Relaxed structures from a DFT study of an adlayer of CO on Rh(111)

They can include metastable forms and reference structures, such as a clean host or a free molecule. Learned potentials proposed many of the starting structures, and made any amorphous part.

A slab (C17O17Rh64), relaxed in rev-vdW-DF2 with the first 32 atoms held:
98
Lattice="10.7803 0 0 -5.3901 9.336 0 0 0 25" pbc="T T F"
Rh 0 1.556 6
Rh 2.695 1.556 6
Rh 5.39 1.556 6
Rh 8.085 1.556 6
Rh -1.347 3.89 6
Rh 1.347 3.89 6
Rh 4.043 3.89 6
Rh 6.738 3.89 6
Rh -2.695 6.224 6
Rh 0 6.224 6
Rh 2.695 6.224 6
Rh 5.39 6.224 6
Rh -4.043 8.558 6
Rh -1.348 8.558 6
Rh 1.348 8.558 6
Rh 4.043 8.558 6
Rh 1.347 0.778 8.2
Rh 4.043 0.778 8.2
Rh 6.738 0.778 8.2
Rh 9.433 0.778 8.2
Rh 0 3.112 8.2
Rh 2.695 3.112 8.2
Rh 5.39 3.112 8.2
Rh 8.085 3.112 8.2
Rh -1.347 5.446 8.2
Rh 1.347 5.446 8.2
Rh 4.043 5.446 8.2
Rh 6.738 5.446 8.2
Rh -2.695 7.78 8.2
Rh 0 7.78 8.2
Rh 2.695 7.78 8.2
Rh 5.39 7.78 8.2
Rh 5.403 0.004 10.377
Rh 8.087 0.014 10.395
Rh 10.772 0.005 10.38
Rh 1.337 2.328 10.362
Rh 4.058 2.326 10.362
Rh 6.756 2.324 10.4
Rh 9.422 2.325 10.395
Rh -0.009 4.659 10.362
Rh 2.697 4.667 10.356
Rh 5.405 4.659 10.362
Rh 8.088 4.654 10.377
Rh -4.037 7.001 10.36
Rh -1.349 7.003 10.357
Rh 1.351 7.015 10.362
Rh 4.043 7.015 10.362
Rh -2.692 9.332 10.36
Rh 2.695 1.546 12.633
Rh -0.007 6.228 12.625
Rh 5.398 6.228 12.633
Rh -0.025 1.568 12.73
Rh 5.415 1.563 12.728
Rh -1.353 3.865 12.729
Rh 1.349 3.891 12.659
Rh 4.045 3.888 12.655
Rh 6.744 3.864 12.728
Rh -2.693 6.21 12.683
Rh 2.695 6.222 12.659
Rh -4.054 8.565 12.679
Rh -1.335 8.562 12.683
Rh 1.366 8.574 12.729
Rh 4.02 8.573 12.73
Rh 8.086 1.555 13.768
C 5.398 0.015 14.129
C 10.75 0.017 14.125
C 1.414 2.326 14.066
C 3.959 2.329 14.064
C 0.022 4.743 14.065
C 2.685 4.674 14.081
C 5.352 4.742 14.064
C 8.076 4.654 14.129
C 1.294 6.945 14.065
C 4.082 6.948 14.066
C -4.034 7.02 14.084
C -1.381 7.021 14.087
C -2.707 9.318 14.084
C -1.061 2.514 14.333
C 6.438 2.506 14.323
C 2.682 8.998 14.334
O 1.482 2.315 15.231
O 3.897 2.317 15.23
O 2.69 4.67 15.249
O 0.046 4.807 15.23
O 5.331 4.802 15.23
O 1.25 6.892 15.23
O 4.126 6.894 15.231
O 5.391 0.01 15.302
O 10.761 0.011 15.298
O 8.077 4.661 15.302
O -4.039 7.014 15.252
O -1.365 7.011 15.255
O -2.704 9.327 15.252
O -0.796 2.665 15.477
O 6.178 2.656 15.468
O 2.683 8.693 15.477
C 8.083 1.558 15.841
O 8.079 1.559 16.975

A slab (C17O17Rh64), relaxed in rev-vdW-DF2 with the first 32 atoms held:
98
Lattice="10.7803 0 0 -5.3901 9.336 0 0 0 25" pbc="T T F"
Rh 0 1.556 6
Rh 2.695 1.556 6
Rh 5.39 1.556 6
Rh 8.085 1.556 6
Rh -1.347 3.89 6
Rh 1.347 3.89 6
Rh 4.043 3.89 6
Rh 6.738 3.89 6
Rh -2.695 6.224 6
Rh 0 6.224 6
Rh 2.695 6.224 6
Rh 5.39 6.224 6
Rh -4.043 8.558 6
Rh -1.348 8.558 6
Rh 1.348 8.558 6
Rh 4.043 8.558 6
Rh 1.347 0.778 8.2
Rh 4.043 0.778 8.2
Rh 6.738 0.778 8.2
Rh 9.433 0.778 8.2
Rh 0 3.112 8.2
Rh 2.695 3.112 8.2
Rh 5.39 3.112 8.2
Rh 8.085 3.112 8.2
Rh -1.347 5.446 8.2
Rh 1.347 5.446 8.2
Rh 4.043 5.446 8.2
Rh 6.738 5.446 8.2
Rh -2.695 7.78 8.2
Rh 0 7.78 8.2
Rh 2.695 7.78 8.2
Rh 5.39 7.78 8.2
Rh 2.694 0.003 10.371
Rh -1.35 2.338 10.351
Rh 1.349 2.347 10.364
Rh 4.037 2.348 10.365
Rh 6.735 2.336 10.353
Rh -2.696 4.673 10.353
Rh 0.008 4.676 10.368
Rh 2.694 4.682 10.396
Rh 5.38 4.676 10.37
Rh -1.338 7.002 10.366
Rh 1.36 6.997 10.405
Rh 4.031 6.999 10.397
Rh 6.724 7.004 10.365
Rh 0.007 9.331 10.366
Rh 2.694 9.328 10.368
Rh 5.381 9.332 10.364
Rh 0.004 1.561 12.632
Rh 5.373 1.559 12.64
Rh -2.7 6.248 12.64
Rh 2.687 1.58 12.693
Rh 8.08 1.566 12.661
Rh -1.353 3.9 12.661
Rh 1.347 3.922 12.728
Rh 4.029 3.924 12.725
Rh 6.726 3.904 12.66
Rh 0.018 6.225 12.73
Rh 5.361 6.23 12.725
Rh -4.06 8.564 12.693
Rh -1.341 8.561 12.687
Rh 1.362 8.552 12.729
Rh 4.021 8.553 12.728
Rh 2.687 6.237 13.744
C 1.379 0.769 14.105
C 4.027 0.773 14.103
C 6.692 0.852 14.08
C 9.483 0.852 14.079
C -0.031 3.045 14.079
C 5.428 3.047 14.078
C 2.699 3.136 14.137
C 8.091 3.118 14.092
C -1.427 5.463 14.08
C 6.821 5.459 14.078
C -2.69 7.811 14.103
C 0.021 7.777 14.136
C 5.379 7.779 14.137
C 1.048 5.278 14.32
C 4.34 5.285 14.311
C 2.7 8.136 14.32
O 6.649 0.9 15.245
O 9.522 0.901 15.244
O -0.053 2.987 15.244
O 5.442 2.992 15.244
O -1.49 5.476 15.245
O 6.875 5.476 15.244
O 1.357 0.783 15.272
O 4.033 0.781 15.271
O 2.696 3.138 15.31
O 8.084 3.122 15.26
O -2.694 7.802 15.271
O 0.013 7.782 15.309
O 5.377 7.781 15.31
O 0.791 5.133 15.467
O 4.593 5.139 15.459
O 2.697 8.432 15.466
C 2.692 6.234 15.81
O 2.693 6.236 16.944

A slab (C17O17Rh64), relaxed in rev-vdW-DF2 with the first 32 atoms held:
98
Lattice="10.7803 0 0 -5.3901 9.336 0 0 0 25" pbc="T T F"
Rh 0 1.556 6
Rh 2.695 1.556 6
Rh 5.39 1.556 6
Rh 8.085 1.556 6
Rh -1.347 3.89 6
Rh 1.347 3.89 6
Rh 4.043 3.89 6
Rh 6.738 3.89 6
Rh -2.695 6.224 6
Rh 0 6.224 6
Rh 2.695 6.224 6
Rh 5.39 6.224 6
Rh -4.043 8.558 6
Rh -1.348 8.558 6
Rh 1.348 8.558 6
Rh 4.043 8.558 6
Rh 1.347 0.778 8.2
Rh 4.043 0.778 8.2
Rh 6.738 0.778 8.2
Rh 9.433 0.778 8.2
Rh 0 3.112 8.2
Rh 2.695 3.112 8.2
Rh 5.39 3.112 8.2
Rh 8.085 3.112 8.2
Rh -1.347 5.446 8.2
Rh 1.347 5.446 8.2
Rh 4.043 5.446 8.2
Rh 6.738 5.446 8.2
Rh -2.695 7.78 8.2
Rh 0 7.78 8.2
Rh 2.695 7.78 8.2
Rh 5.39 7.78 8.2
Rh 1.348 2.334 10.288
Rh 8.087 0.001 10.367
Rh 4.061 2.351 10.352
Rh 6.74 2.352 10.376
Rh 9.415 2.355 10.351
Rh -2.685 4.662 10.444
Rh -0.027 4.673 10.351
Rh 2.727 4.671 10.351
Rh 5.385 4.661 10.443
Rh -4.039 7.01 10.443
Rh -1.361 6.992 10.376
Rh 1.348 7 10.367
Rh 4.06 6.992 10.374
Rh -2.701 9.312 10.353
Rh 0.004 9.334 10.364
Rh 5.404 9.307 10.351
Rh -0.055 1.523 12.431
Rh 2.742 1.53 12.444
Rh 1.349 3.955 12.431
Rh 5.389 1.562 12.69
Rh 8.085 1.56 12.692
Rh -0.003 6.223 12.692
Rh 2.706 6.221 12.697
Rh -1.353 8.557 12.691
Rh 1.348 8.559 12.664
Rh 4.051 8.551 12.697
Rh 6.741 3.878 12.787
Rh -2.682 6.228 12.787
Rh 5.384 6.228 12.78
Rh -1.218 3.816 13.222
Rh 3.918 3.816 13.2
Rh -4.04 8.704 13.2
C 1.329 2.345 13.568
C 3.982 0.814 14.027
C 9.518 0.821 14.021
C 1.354 5.351 14.021
C 6.749 0.749 14.105
C 0.032 7.787 14.105
C 2.68 7.79 14.108
C 6.749 5.441 14.187
C 5.492 3.091 14.258
C 8.007 3.091 14.272
C -1.367 5.526 14.271
C 4.077 5.534 14.262
C -2.625 7.704 14.258
C 5.332 7.708 14.262
O 1.316 2.353 14.794
C 1.354 0.197 15.06
C -0.486 3.393 15.108
C 3.204 3.399 15.059
O 3.916 0.852 15.204
O 9.581 0.859 15.198
O 1.352 5.278 15.198
O 6.743 0.71 15.273
O 0.063 7.811 15.273
O 2.643 7.811 15.276
O 5.573 2.988 15.424
O 7.907 2.982 15.435
O 6.743 5.444 15.36
O -1.323 5.666 15.435
O 4.034 5.658 15.428
O -2.496 7.684 15.424
O 5.203 7.683 15.428
O 1.36 0.261 16.195
O -0.462 3.38 16.246
O 3.149 3.361 16.194
